Relaxed structures from a DFT study of the Σ67 (972)[-111] symmetric tilt grain boundary in bcc W

They can include metastable forms and reference structures, such as a clean host or a free molecule. Learned potentials proposed many of the starting structures, and made any amorphous part.

One form of the boundary (W124), relaxed in r2SCAN:
124
Lattice="2.7444 0 0 0.9148 21.1793 0 0 0 34.48" pbc="T T T"
W 2.95 14.734 0.086
W 2.084 5.447 0.252
W 2.045 17.274 0.598
W 1.158 7.968 0.822
W 1.146 19.801 1.08
W 2.969 10.484 1.4
W 2.081 1.152 1.596
W 2.047 13.006 1.991
W 1.165 3.698 2.158
W 1.134 15.527 2.552
W 2.992 6.227 2.721
W 2.973 18.039 3.047
W 2.061 8.752 3.296
W 2.067 20.573 3.524
W 1.14 11.279 3.883
W 0.246 1.944 4.04
W 2.961 13.806 4.486
W 2.07 4.494 4.618
W 2.057 16.301 5.042
W 1.161 7.013 5.187
W 1.16 18.81 5.477
W 2.986 9.538 5.769
W 2.078 0.19 5.943
W 2.045 12.075 6.356
W 1.146 2.753 6.471
W 1.118 14.589 7.038
W 0.23 5.29 7.109
W 2.983 17.079 7.549
W 2.094 7.783 7.644
W 2.107 19.613 7.841
W 1.196 10.345 8.22
W 0.254 1.048 8.336
W 2.834 12.77 8.845
W 1.982 3.48 8.9
W 1.155 6.102 9.654
W 2.035 15.381 9.659
W 0.375 8.673 10.003
W 1.25 18.012 10
W 3.097 20.571 10.09
W 1.017 1.636 11.098
W 2.749 4.129 11.216
W 0.811 13.224 11.262
W 1.6 10.628 11.646
W 2.247 19.678 12.219
W 2.427 8.006 12.382
W 3.257 17.166 12.455
W 0.82 5.619 13.052
W 1.633 14.793 13.119
W 1.714 2.99 13.452
W 2.531 12.272 13.665
W 2.499 0.449 13.863
W 0.681 9.789 14.203
W 1.487 18.998 14.537
W 1.64 7.286 14.886
W 2.463 16.503 15.021
W 2.57 4.711 15.418
W 0.673 13.989 15.584
W 0.711 2.161 15.87
W 1.604 11.485 16.152
W 2.491 20.818 16.371
W 2.527 8.987 16.744
W 3.386 18.265 16.959
W 0.71 6.446 17.326
W 1.576 15.733 17.492
W 1.614 3.906 17.838
W 2.502 13.211 18.062
W 2.513 1.378 18.32
W 0.69 10.695 18.64
W 1.578 20.027 18.836
W 1.612 8.173 19.231
W 2.494 17.481 19.398
W 2.525 5.652 19.792
W 0.668 14.952 19.961
W 0.686 3.14 20.287
W 1.599 12.428 20.536
W 1.593 0.607 20.765
W 2.519 9.901 21.123
W 3.414 19.236 21.28
W 0.699 7.373 21.726
W 1.589 16.685 21.858
W 1.602 4.879 22.282
W 2.498 14.166 22.427
W 2.5 2.369 22.717
W 0.674 11.642 23.009
W 1.581 20.989 23.183
W 1.614 9.104 23.596
W 2.513 18.427 23.711
W 2.541 6.59 24.278
W 3.43 15.889 24.349
W 0.676 4.1 24.789
W 1.565 13.396 24.884
W 1.552 1.566 25.081
W 2.463 10.835 25.46
W 3.405 20.132 25.576
W 0.825 8.409 26.085
W 1.678 17.7 26.14
W 1.624 5.798 26.899
W 2.504 15.078 26.894
W 2.409 3.167 27.24
W 3.284 12.506 27.243
W 0.562 0.608 27.33
W 2.642 19.543 28.338
W 2.848 7.956 28.503
W 0.91 17.051 28.456
W 2.06 10.552 28.886
W 1.413 1.501 29.459
W 1.232 13.173 29.622
W 0.402 4.014 29.695
W 2.84 15.561 30.292
W 2.027 6.386 30.359
W 1.945 18.189 30.693
W 1.128 8.908 30.905
W 1.16 20.731 31.103
W 2.978 11.39 31.443
W 2.172 2.181 31.777
W 2.019 13.893 32.126
W 1.196 4.676 32.261
W 1.09 16.468 32.658
W 2.986 7.19 32.824
W 2.949 19.018 33.11
W 2.056 9.694 33.392
W 1.169 0.362 33.611
W 1.133 12.192 33.984
W 0.274 2.914 34.199

One form of the boundary (W126), relaxed in r2SCAN:
126
Lattice="2.7444 0 0 0.9148 21.1793 0 0 0 35.0965" pbc="T T T"
W 2.097 18.934 0.043
W 1.184 9.591 0.24
W 0.271 0.253 0.585
W 3.011 12.139 0.816
W 2.108 2.75 1.083
W 2.089 14.669 1.391
W 1.197 5.279 1.569
W 1.177 17.199 1.958
W 3.025 7.84 2.094
W 3.004 19.717 2.545
W 2.093 10.407 2.692
W 1.189 1.022 3.092
W 1.185 12.923 3.282
W 0.294 3.524 3.519
W 3.01 15.449 3.858
W 2.132 6.084 3.971
W 2.078 17.987 4.438
W 1.185 8.662 4.505
W 1.158 20.502 5.109
W 2.985 11.193 5.207
W 2.116 1.809 5.61
W 2.11 13.678 5.738
W 1.246 4.331 5.878
W 0.341 6.955 6.331
W 1.214 16.251 6.307
W 1.952 9.355 6.946
W 2.859 18.682 6.93
W 1.155 0.135 7.723
W 1.156 11.97 7.794
W 0.393 2.776 8.083
W 2.244 5.349 8.083
W 3.119 14.573 8.078
W 2.641 9.835 9.313
W 3.556 19.198 9.345
W 0.656 7.249 9.648
W 1.565 16.581 9.687
W 1.426 4.517 10.307
W 2.37 13.916 10.432
W 2.372 1.997 10.567
W 0.708 11.491 11.054
W 1.628 20.782 11.212
W 1.6 8.898 11.633
W 2.508 18.242 11.732
W 2.464 6.363 12.109
W 3.381 15.745 12.234
W 0.603 3.781 12.657
W 1.562 13.213 12.898
W 1.55 1.291 13.146
W 2.49 10.651 13.481
W 3.397 19.963 13.679
W 0.66 8.089 14.037
W 1.567 17.46 14.202
W 1.554 5.55 14.563
W 2.469 14.951 14.753
W 2.466 3.024 15.114
W 0.648 12.401 15.347
W 0.644 0.516 15.638
W 1.563 9.839 15.914
W 2.468 19.192 16.157
W 2.479 7.292 16.477
W 3.382 16.68 16.675
W 0.646 4.762 17.029
W 1.552 14.147 17.214
W 1.562 2.245 17.591
W 2.476 11.588 17.788
W 3.388 20.927 18.133
W 0.648 9.041 18.364
W 1.551 18.43 18.632
W 1.57 6.51 18.939
W 2.462 15.9 19.117
W 2.482 3.981 19.506
W 0.634 13.339 19.642
W 0.655 1.462 20.093
W 1.566 10.772 20.241
W 2.47 20.157 20.64
W 2.474 8.256 20.83
W 3.365 17.655 21.068
W 0.649 5.73 21.407
W 1.527 15.095 21.519
W 1.581 3.192 21.986
W 2.474 12.517 22.053
W 2.501 0.677 22.657
W 0.674 9.986 22.756
W 1.544 19.371 23.158
W 1.549 7.502 23.286
W 2.413 16.848 23.426
W 2.445 4.928 23.856
W 3.318 14.225 23.88
W 0.8 2.498 24.479
W 1.707 11.825 24.494
W 2.503 9.209 25.342
W 2.504 21.045 25.271
W 0.541 6.606 25.627
W 1.415 15.831 25.631
W 3.266 18.403 25.632
W 0.103 1.981 26.893
W 1.019 11.345 26.861
W 2.094 4.599 27.235
W 3.003 13.93 27.196
W 2.233 16.663 27.855
W 1.289 7.263 27.98
W 1.288 19.183 28.116
W 2.952 9.688 28.602
W 2.031 0.398 28.76
W 2.059 12.281 29.181
W 1.151 2.937 29.28
W 1.195 14.816 29.657
W 0.278 5.435 29.783
W 3.056 17.399 30.205
W 2.097 7.966 30.446
W 2.109 19.888 30.694
W 1.17 10.528 31.03
W 0.263 1.216 31.227
W 3 13.09 31.585
W 2.092 3.719 31.751
W 2.105 15.63 32.112
W 1.19 6.228 32.301
W 1.193 18.155 32.662
W 3.011 8.778 32.895
W 3.015 20.663 33.186
W 2.097 11.34 33.463
W 1.191 1.987 33.705
W 1.18 13.888 34.025
W 0.278 4.499 34.223
W 3.014 16.417 34.577
W 2.107 7.032 34.762

One form of the boundary (W126), relaxed in r2SCAN:
126
Lattice="2.7444 0 0 0.9148 21.1793 0 0 0 35.0293" pbc="T T T"
W 2.528 13.355 0.01
W 1.601 4.09 0.244
W 1.609 15.889 0.506
W 0.693 6.618 0.822
W 3.435 18.447 1.024
W 2.519 9.137 1.431
W 2.511 21.007 1.589
W 1.611 11.624 1.997
W 0.698 2.351 2.145
W 0.705 14.13 2.447
W 2.529 4.875 2.715
W 2.532 16.693 2.919
W 1.597 7.409 3.308
W 1.594 19.261 3.44
W 0.671 9.917 3.993
W 2.51 0.627 4.073
W 2.532 12.406 4.511
W 1.634 3.121 4.596
W 1.651 14.937 4.814
W 0.742 5.681 5.168
W 3.453 17.554 5.308
W 2.384 8.097 5.809
W 2.433 19.992 5.861
W 0.694 1.442 6.614
W 1.581 10.713 6.606
W 2.662 4.02 6.952
W 0.796 13.337 6.974
W 2.641 15.896 7.062
W 1.472 18.141 8.069
W 3.099 8.6 8.227
W 3.203 20.634 8.171
W 1.137 5.998 8.583
W 1.794 15.012 9.199
W 1.962 3.364 9.323
W 2.803 12.512 9.444
W 0.36 0.967 9.984
W 1.177 10.152 10.108
W 2.171 19.502 10.407
W 2.072 7.639 10.627
W 2.961 16.958 10.837
W 2.963 5.158 11.139
W 1.039 14.338 11.528
W 1.176 2.643 11.811
W 2.011 11.853 12.024
W 2.11 0.049 12.345
W 2.959 9.353 12.574
W 1.171 18.665 12.824
W 1.142 6.858 13.105
W 2.039 16.143 13.36
W 2.061 4.357 13.663
W 2.936 13.604 13.97
W 0.247 1.794 14.229
W 1.122 11.091 14.511
W 2.073 20.407 14.756
W 2.042 8.587 15.049
W 2.976 17.872 15.287
W 2.967 6.078 15.577
W 1.129 15.349 15.852
W 1.145 3.542 16.109
W 2.045 12.827 16.441
W 2.065 0.981 16.657
W 2.96 10.324 17.006
W 1.145 19.615 17.199
W 1.131 7.824 17.524
W 2.058 17.089 17.758
W 2.05 5.291 18.021
W 2.966 14.562 18.337
W 0.224 2.732 18.539
W 1.14 12.042 18.946
W 1.148 0.173 19.103
W 2.048 9.555 19.512
W 2.962 18.828 19.66
W 2.954 7.05 19.962
W 1.13 16.304 20.23
W 1.127 4.487 20.434
W 2.062 13.77 20.823
W 2.065 1.918 20.955
W 2.989 11.262 21.508
W 1.149 20.553 21.588
W 1.127 8.773 22.025
W 2.025 18.058 22.111
W 2.008 6.243 22.329
W 2.917 15.498 22.683
W 0.206 3.625 22.823
W 1.275 13.082 23.323
W 1.227 1.187 23.375
W 2.079 10.467 24.121
W 2.965 19.738 24.129
W 2.863 7.842 24.488
W 0.997 17.16 24.467
W 1.018 5.284 24.577
W 2.187 3.038 25.583
W 0.456 0.545 25.686
W 0.56 12.58 25.741
W 2.522 15.181 26.098
W 1.866 6.167 26.714
W 1.697 17.816 26.838
W 0.856 8.667 26.958
W 3.3 20.212 27.499
W 2.483 11.028 27.622
W 1.488 1.678 27.922
W 1.588 13.54 28.142
W 0.698 4.222 28.352
W 0.696 16.022 28.653
W 2.621 6.841 29.043
W 2.483 18.537 29.325
W 1.648 9.326 29.538
W 1.549 21.131 29.859
W 0.701 11.826 30.089
W 2.488 2.514 30.339
W 2.517 14.321 30.62
W 1.62 5.037 30.874
W 1.599 16.823 31.178
W 0.723 7.575 31.485
W 3.412 19.385 31.744
W 2.537 10.088 32.026
W 1.586 0.772 32.27
W 1.617 12.592 32.564
W 0.684 3.308 32.802
W 0.692 15.101 33.091
W 2.531 5.831 33.367
W 2.514 17.638 33.624
W 1.615 8.353 33.956
W 1.594 20.198 34.172
W 0.699 10.855 34.521
W 2.514 1.564 34.714

One form of the boundary (W250), relaxed in r2SCAN:
250
Lattice="5.4888 0 0 -1.8296 21.1793 0 0 0 34.8569" pbc="T T T"
W 0.17 15.822 0.079
W 2.916 15.819 0.072
W 2.012 6.518 0.29
W 4.757 6.518 0.287
W -0.755 18.357 0.596
W 1.989 18.355 0.598
W 1.092 9.044 0.871
W 3.839 9.044 0.875
W -1.669 20.899 1.134
W 1.076 20.9 1.134
W 2.927 11.556 1.445
W 0.185 11.559 1.454
W 2.013 2.251 1.651
W 4.758 2.251 1.651
W -0.734 14.086 2.004
W 2.007 14.083 2.005
W 1.106 4.781 2.188
W 3.85 4.781 2.189
W 1.077 16.61 2.537
W 3.813 16.615 2.533
W 0.184 7.316 2.77
W 2.928 7.314 2.761
W 0.139 19.14 3.029
W 2.88 19.136 3.031
W -0.739 9.816 3.384
W 1.995 9.813 3.374
W 1.08 0.531 3.597
W 3.824 0.532 3.597
W 1.099 12.347 3.919
W 3.848 12.35 3.908
W 0.218 3.047 4.081
W 2.961 3.045 4.082
W 0.209 14.911 4.481
W 2.927 14.879 4.453
W 2.08 5.613 4.634
W 4.824 5.609 4.632
W -0.794 17.403 4.991
W 1.925 17.367 5.063
W 1.01 8.017 5.297
W 3.755 8.012 5.289
W 0.981 19.877 5.398
W 3.724 19.89 5.396
W 2.879 10.594 5.77
W 0.175 10.611 5.889
W 2.02 1.397 6.092
W 4.766 1.402 6.098
W -0.602 13.221 6.344
W 1.262 3.99 6.425
W 4.006 3.989 6.423
W 2.088 13.238 6.397
W 3.902 15.804 6.872
W 0.007 18.062 7.631
W 2.71 18.106 7.581
W 4.496 8.746 7.687
W 1.76 8.77 7.687
W -0.951 20.631 7.655
W 1.792 20.639 7.656
W -0.211 6.092 7.973
W 2.535 6.11 7.965
W 3.771 11.558 8.039
W 0.902 15.36 8.058
W 3.695 14.065 8.683
W 0.593 3.427 8.797
W 3.335 3.427 8.795
W 1.139 12.643 8.857
W 1.733 1.015 9.429
W 4.481 1.018 9.433
W -0.123 10.215 9.675
W 2.544 10.171 9.752
W 3.567 19.546 9.858
W 0.815 19.555 9.86
W 0.735 7.681 10.072
W 3.488 7.682 10.077
W -1.063 16.967 10.116
W 1.7 17.014 10.163
W 1.622 5.225 10.582
W 4.365 5.218 10.582
W -0.173 14.53 10.829
W 2.504 14.512 10.901
W -0.169 2.704 11.264
W 2.576 2.703 11.263
W 3.481 12.034 11.366
W 0.739 11.989 11.481
W 0.777 0.117 11.786
W 3.522 0.119 11.787
W 1.637 9.424 12.077
W 4.39 9.431 12.059
W -0.146 18.725 12.227
W 2.599 18.73 12.232
W -0.181 6.925 12.557
W 2.563 6.919 12.559
W 0.737 16.24 12.737
W 3.496 16.244 12.742
W 0.736 4.424 13.116
W 3.481 4.426 13.115
W -1.1 13.725 13.329
W 1.646 13.723 13.349
W 1.668 1.872 13.684
W 4.413 1.871 13.683
W -0.191 11.201 13.918
W 2.57 11.203 13.909
W 0.756 20.493 14.192
W 3.502 20.493 14.191
W 0.731 8.659 14.498
W 3.476 8.661 14.492
W -1.079 17.963 14.692
W 1.664 17.965 14.693
W 1.653 6.142 15.036
W 4.397 6.145 15.034
W -0.178 15.448 15.237
W 2.567 15.454 15.235
W -0.169 3.618 15.579
W 2.576 3.617 15.579
W 0.735 12.93 15.819
W 3.478 12.932 15.818
W 0.751 1.072 16.114
W 3.497 1.073 16.115
W 1.648 10.41 16.396
W 4.393 10.408 16.396
W -0.167 19.716 16.632
W 2.578 19.713 16.63
W -0.176 7.884 16.963
W 2.57 7.885 16.963
W 0.742 17.187 17.159
W 3.488 17.187 17.159
W 0.744 5.36 17.5
W 3.489 5.358 17.507
W -1.098 14.661 17.715
W 1.647 14.661 17.718
W 1.67 2.825 18.026
W 4.415 2.823 18.024
W -0.18 12.135 18.303
W 2.567 12.135 18.3
W 2.583 0.279 18.562
W 5.328 0.28 18.562
W 0.732 9.623 18.874
W 3.475 9.621 18.883
W -1.099 18.928 19.079
W 1.646 18.928 19.079
W 1.652 7.096 19.433
W 4.394 7.093 19.433
W -0.191 16.398 19.618
W 2.553 16.398 19.617
W -0.154 4.564 19.961
W 2.582 4.569 19.966
W 0.731 13.865 20.19
W 3.475 13.863 20.198
W 0.779 2.043 20.459
W 3.52 2.04 20.458
W 1.664 11.367 20.802
W 4.398 11.364 20.812
W -0.165 20.647 21.026
W 2.58 20.648 21.025
W -0.189 8.83 21.336
W 2.56 8.832 21.348
W 0.698 18.135 21.51
W 3.442 18.133 21.509
W 0.733 6.301 21.882
W 3.45 6.269 21.909
W -1.165 15.571 22.06
W 1.579 15.566 22.063
W 4.453 3.776 22.419
W 1.734 3.812 22.491
W -0.096 13.167 22.718
W 2.649 13.163 22.725
W -0.065 1.289 22.824
W 2.678 1.302 22.827
W 0.78 10.585 23.199
W 3.484 10.568 23.317
W -1.107 19.777 23.526
W 1.639 19.782 23.521
W 1.571 7.941 23.825
W 4.261 7.958 23.772
W -0.346 17.191 23.851
W 2.397 17.189 23.853
W -0.243 5.375 24.3
W 0.949 3.073 25.009
W 1.867 0.541 25.084
W 4.61 0.548 25.083
W 3.652 3.117 25.059
W -0.837 12.433 25.115
W 1.899 12.409 25.115
W 1.124 15.07 25.393
W 3.871 15.087 25.401
W 2.757 5.819 25.487
W -0.112 9.622 25.468
W -0.036 7.114 26.111
W 0.324 17.753 26.224
W 3.066 17.753 26.226
W 2.52 8.537 26.285
W -0.822 20.162 26.861
W 1.926 20.164 26.857
W 3.783 10.965 27.103
W 1.116 11.009 27.181
W 0.092 1.634 27.286
W 2.844 1.624 27.288
W 4.722 4.212 27.545
W 0.171 13.497 27.505
W 2.924 13.498 27.501
W 1.959 4.165 27.591
W -0.706 15.961 28.01
W 2.038 15.955 28.01
W 3.833 6.65 28.258
W 1.155 6.667 28.33
W 1.083 18.476 28.692
W 3.828 18.475 28.692
W 0.178 9.145 28.795
W 2.92 9.19 28.91
W 0.138 21.061 29.216
W 2.882 21.062 29.215
W -0.731 11.748 29.488
W 2.022 11.755 29.506
W 1.06 2.45 29.66
W 3.805 2.454 29.655
W 1.096 14.26 29.987
W 3.84 14.255 29.985
W 0.164 4.935 30.171
W 2.922 4.939 30.165
W 0.178 16.754 30.544
W 2.923 16.755 30.545
W 2.013 7.457 30.777
W 4.759 7.454 30.758
W -0.753 19.308 31.112
W 1.991 19.307 31.112
W 1.089 9.977 31.338
W 3.85 9.978 31.347
W 0.158 0.686 31.619
W 2.903 0.686 31.62
W 0.184 12.518 31.921
W 2.928 12.52 31.926
W 1.996 3.214 32.122
W 4.738 3.217 32.121
W -0.737 15.034 32.463
W 2.006 15.037 32.464
W 1.093 5.725 32.664
W 3.837 5.731 32.665
W 1.083 17.563 33.008
W 3.828 17.562 33.007
W 0.181 8.247 33.246
W 2.924 8.249 33.248
W 0.163 20.106 33.544
W 2.908 20.108 33.543
W -0.734 10.771 33.825
W 2.011 10.77 33.824
W 1.082 1.466 34.059
W 3.826 1.464 34.061
W 1.09 13.295 34.391
W 3.835 13.295 34.392
W 0.172 3.992 34.588
W 2.917 3.992 34.587

One form of the boundary (W126), relaxed in r2SCAN:
126
Lattice="2.7444 0 0 0.9148 21.1793 0 0 0 35.0477" pbc="T T T"
W 2.142 5.236 0.309
W 2.121 17.089 0.555
W 1.225 7.765 0.836
W 1.211 19.603 1.121
W 3.045 10.299 1.363
W 2.138 0.953 1.668
W 2.125 12.832 1.891
W 1.228 3.5 2.221
W 1.193 15.368 2.47
W 0.315 6.028 2.774
W 3.033 17.872 3.054
W 2.146 8.539 3.279
W 2.137 20.377 3.586
W 1.226 11.086 3.813
W 0.313 1.757 4.103
W 3.011 13.618 4.319
W 2.144 4.322 4.692
W 2.08 16.162 4.984
W 1.245 6.811 5.275
W 1.214 18.611 5.571
W 3.086 9.306 5.668
W 2.158 0 5.992
W 2.176 11.918 6.267
W 1.223 2.605 6.513
W 1.04 14.394 6.725
W 0.318 5.127 7.257
W 2.998 16.845 7.714
W 2.232 7.59 7.837
W 1.337 10.111 7.943
W 2.189 19.452 7.964
W 0.385 0.93 8.324
W 1.915 3.325 8.985
W 1.72 14.188 9.145
W 2.472 11.69 9.705
W 0.531 8.987 10.145
W 3.179 20.672 10.163
W 1.467 6.407 10.333
W 1.412 18.191 10.294
W 2.505 15.809 10.963
W 2.58 4.01 11.328
W 0.654 13.303 11.594
W 0.629 1.451 11.711
W 1.528 10.743 12.077
W 2.429 8.163 12.513
W 2.363 19.989 12.454
W 3.334 17.505 12.884
W 0.657 5.708 13.109
W 1.531 15.006 13.463
W 1.565 3.142 13.705
W 2.452 12.463 14.006
W 2.439 0.636 14.239
W 0.616 9.917 14.496
W 1.504 19.256 14.844
W 1.538 7.404 15.024
W 2.431 16.735 15.371
W 2.46 4.88 15.591
W 3.354 14.204 15.911
W 0.624 2.357 16.167
W 1.53 11.665 16.437
W 2.433 21.012 16.723
W 2.451 9.137 16.957
W 3.343 18.475 17.291
W 0.628 6.611 17.51
W 1.517 15.943 17.832
W 1.538 4.09 18.079
W 2.435 13.415 18.36
W 2.448 1.577 18.645
W 0.614 10.88 18.887
W 1.522 20.226 19.191
W 1.534 8.348 19.415
W 2.431 17.679 19.745
W 2.466 5.812 19.994
W 3.344 15.151 20.298
W 0.626 3.307 20.578
W 1.513 12.64 20.803
W 1.522 0.803 21.11
W 2.434 10.093 21.337
W 3.346 19.422 21.627
W 0.649 7.561 21.843
W 1.515 16.857 22.216
W 1.579 5.018 22.508
W 2.414 14.368 22.799
W 2.445 2.569 23.095
W 0.574 11.873 23.192
W 0.587 0 23.515
W 1.483 9.261 23.791
W 2.436 18.574 24.037
W 2.619 6.785 24.249
W 3.341 16.052 24.781
W 0.661 4.334 25.238
W 1.427 13.589 25.361
W 1.47 1.727 25.488
W 2.323 11.068 25.467
W 3.274 20.25 25.848
W 1.744 17.854 26.509
W 1.939 6.992 26.668
W 1.187 9.489 27.229
W 0.48 0.507 27.687
W 3.128 12.192 27.669
W 2.248 2.988 27.817
W 2.192 14.773 27.857
W 1.154 5.37 28.487
W 1.079 17.169 28.852
W 3.005 7.877 29.118
W 3.031 19.729 29.235
W 2.131 10.436 29.601
W 1.297 1.19 29.978
W 1.23 13.016 30.037
W 0.326 3.674 30.408
W 3.002 15.471 30.633
W 2.128 6.174 30.986
W 2.094 18.037 31.229
W 1.207 8.716 31.53
W 1.22 20.544 31.763
W 3.043 11.263 32.02
W 2.155 1.924 32.368
W 2.121 13.775 32.548
W 1.228 4.444 32.895
W 1.2 16.299 33.115
W 0.305 6.976 33.434
W 3.035 18.823 33.691
W 2.129 9.514 33.961
W 1.226 0.167 34.247
W 1.208 12.043 34.481
W 0.316 2.704 34.815
W 3.031 14.568 35.034

The cleaved cell (W126), relaxed in r2SCAN:
126
Lattice="2.7444 0 0 0.9148 21.1793 0 0 0 48.0965" pbc="T T F"
W 2.41 9.59 6.978
W 3.337 18.962 7.253
W 0.612 7.125 7.457
W 1.516 16.502 7.705
W 1.585 4.655 7.983
W 2.486 13.986 8.212
W 2.488 2.143 8.535
W 0.671 11.463 8.648
W 1.589 20.805 8.957
W 1.575 8.902 9.271
W 2.492 18.256 9.543
W 2.486 6.369 9.832
W 3.4 15.721 10.065
W 0.672 3.848 10.384
W 1.6 13.183 10.59
W 1.604 1.333 10.913
W 2.506 10.66 11.139
W 3.423 20.003 11.446
W 0.659 8.115 11.748
W 1.568 17.469 12.008
W 1.575 5.582 12.306
W 2.478 14.927 12.519
W 2.497 3.057 12.859
W 0.66 12.387 13.057
W 0.666 0.542 13.401
W 1.57 9.855 13.619
W 2.482 19.213 13.928
W 2.495 7.32 14.199
W 3.398 16.686 14.44
W 0.671 4.793 14.77
W 1.57 14.146 14.953
W 1.588 2.275 15.339
W 2.493 11.598 15.509
W 3.409 20.95 15.889
W 0.663 9.06 16.084
W 1.566 18.444 16.386
W 1.584 6.532 16.672
W 2.475 15.904 16.865
W 2.499 4.002 17.253
W 0.646 13.341 17.382
W 0.672 1.481 17.844
W 1.579 10.782 17.97
W 2.485 20.17 18.39
W 2.486 8.272 18.562
W 3.376 17.665 18.814
W 0.664 5.749 19.144
W 1.54 15.098 19.259
W 1.596 3.209 19.73
W 2.485 12.521 19.792
W 2.514 0.69 20.398
W 0.682 9.998 20.486
W 1.556 19.38 20.899
W 1.561 7.513 21.023
W 2.423 16.851 21.166
W 2.46 4.944 21.599
W 3.33 14.229 21.617
W 0.81 2.508 22.216
W 1.711 11.831 22.238
W 2.515 21.052 23.014
W 2.513 9.22 23.071
W 0.548 6.624 23.372
W 1.423 15.831 23.37
W 3.274 18.405 23.366
W 0.102 2 24.625
W 1.021 11.33 24.603
W 3.008 13.918 24.927
W 2.09 4.614 24.978
W 2.239 16.657 25.591
W 1.286 7.27 25.732
W 1.291 19.184 25.842
W 2.954 9.69 26.36
W 2.038 0.408 26.48
W 2.061 12.273 26.924
W 1.15 2.953 27.015
W 1.199 14.806 27.39
W 0.273 5.449 27.537
W 3.06 17.393 27.931
W 2.092 7.971 28.206
W 2.114 19.891 28.406
W 1.169 10.527 28.788
W 0.263 1.232 28.946
W 3 13.081 29.329
W 2.086 3.74 29.49
W 2.11 15.62 29.839
W 1.183 6.244 30.065
W 1.199 18.151 30.369
W 3.005 8.781 30.663
W 3.016 20.671 30.878
W 2.094 11.331 31.224
W 1.184 2.013 31.419
W 1.182 13.876 31.767
W 0.268 4.53 31.979
W 3.021 16.409 32.295
W 2.101 7.053 32.55
W 2.107 18.934 32.823
W 1.182 9.586 33.124
W 0.273 0.274 33.35
W 3.012 12.123 33.671
W 2.097 2.795 33.892
W 2.091 14.66 34.217
W 1.175 5.319 34.456
W 1.185 17.184 34.754
W 3.013 7.84 35.02
W 3.013 19.709 35.279
W 2.087 10.371 35.574
W 1.176 1.056 35.806
W 1.176 12.914 36.109
W 0.261 3.583 36.346
W 3.028 15.458 36.692
W 2.11 6.119 36.945
W 2.12 17.975 37.227
W 1.206 8.635 37.497
W 1.187 20.497 37.743
W 3.006 11.168 38.039
W 2.088 1.841 38.276
W 2.096 13.704 38.578
W 1.177 4.37 38.825
W 1.192 16.261 39.178
W 3.018 6.921 39.44
W 3.004 18.789 39.597
W 2.092 9.435 39.884
W 1.183 0.127 40.136
W 1.121 11.943 40.404
W 0.212 2.599 40.648
W 2.941 14.402 40.868
W 2.012 5.062 41.119

The cleaved cell (W126), relaxed in r2SCAN:
126
Lattice="2.7444 0 0 0.9148 21.1793 0 0 0 48.0965" pbc="T T F"
W 2.471 5.46 6.479
W 2.38 9.652 7.716
W 3.332 18.942 7.998
W 0.595 7.166 8.087
W 1.505 16.492 8.456
W 1.577 4.596 8.652
W 2.48 13.984 8.961
W 2.502 2.117 9.283
W 0.661 11.477 9.402
W 1.593 20.777 9.711
W 1.593 8.921 10.012
W 2.481 18.245 10.295
W 2.478 6.369 10.567
W 3.391 15.714 10.818
W 0.631 3.835 11.133
W 1.591 13.18 11.348
W 1.594 1.315 11.656
W 2.493 10.653 11.887
W 3.414 19.992 12.2
W 0.653 8.109 12.484
W 1.56 17.46 12.762
W 1.558 5.576 13.04
W 2.47 14.921 13.275
W 2.49 3.048 13.592
W 0.655 12.383 13.812
W 0.656 0.535 14.15
W 1.56 9.846 14.361
W 2.473 19.203 14.68
W 2.483 7.311 14.934
W 3.388 16.678 15.194
W 0.659 4.783 15.506
W 1.559 14.136 15.705
W 1.574 2.265 16.084
W 2.483 11.586 16.259
W 3.399 20.94 16.639
W 0.652 9.048 16.829
W 1.557 18.435 17.139
W 1.573 6.522 17.413
W 2.466 15.895 17.62
W 2.488 3.994 17.996
W 0.636 13.331 18.133
W 0.663 1.473 18.589
W 1.569 10.769 18.72
W 2.477 20.162 19.14
W 2.476 8.261 19.309
W 3.367 17.656 19.566
W 0.654 5.74 19.89
W 1.532 15.089 20.014
W 1.588 3.201 20.476
W 2.477 12.511 20.542
W 2.505 0.682 21.15
W 0.674 9.986 21.234
W 1.548 19.373 21.651
W 1.552 7.503 21.771
W 2.415 16.843 21.919
W 2.452 4.936 22.347
W 3.323 14.218 22.37
W 0.804 2.502 22.966
W 1.704 11.819 22.984
W 2.503 9.21 23.823
W 2.504 21.046 23.767
W 0.54 6.615 24.123
W 1.42 15.824 24.123
W 3.268 18.4 24.118
W 0.102 1.998 25.38
W 1.019 11.331 25.352
W 2.088 4.612 25.733
W 3.007 13.919 25.684
W 2.238 16.66 26.342
W 1.286 7.268 26.483
W 1.29 19.187 26.593
W 2.953 9.689 27.11
W 2.033 0.409 27.238
W 2.062 12.274 27.676
W 1.15 2.954 27.771
W 1.199 14.809 28.144
W 0.274 5.449 28.292
W 3.06 17.398 28.684
W 2.094 7.971 28.957
W 2.113 19.894 29.161
W 1.171 10.527 29.539
W 0.261 1.235 29.704
W 3.002 13.084 30.081
W 2.089 3.741 30.25
W 2.111 15.623 30.591
W 1.185 6.244 30.821
W 1.198 18.155 31.124
W 3.009 8.781 31.413
W 3.019 20.678 31.638
W 2.097 11.333 31.974
W 1.189 2.018 32.186
W 1.185 13.881 32.518
W 0.273 4.533 32.74
W 3.025 16.414 33.046
W 2.105 7.051 33.308
W 2.108 18.941 33.581
W 1.188 9.586 33.871
W 0.278 0.279 34.112
W 3.013 12.125 34.419
W 2.097 2.801 34.66
W 2.092 14.664 34.968
W 1.189 5.315 35.222
W 1.188 17.188 35.504
W 3.015 7.841 35.774
W 3.012 19.713 36.036
W 2.092 10.378 36.316
W 1.184 1.065 36.562
W 1.179 12.918 36.856
W 0.291 3.6 37.152
W 3.03 15.46 37.444
W 2.126 6.114 37.707
W 2.127 17.974 37.978
W 1.191 8.638 38.239
W 1.185 20.503 38.505
W 3.005 11.167 38.781
W 2.105 1.853 39.042
W 2.096 13.703 39.327
W 1.201 4.404 39.647
W 1.195 16.259 39.933
W 3.01 6.929 40.082
W 3.014 18.774 40.362
W 2.105 9.451 40.634
W 1.132 0.098 40.873
W 1.13 11.93 41.15
W 0.203 2.552 41.335
W 2.933 14.397 41.618
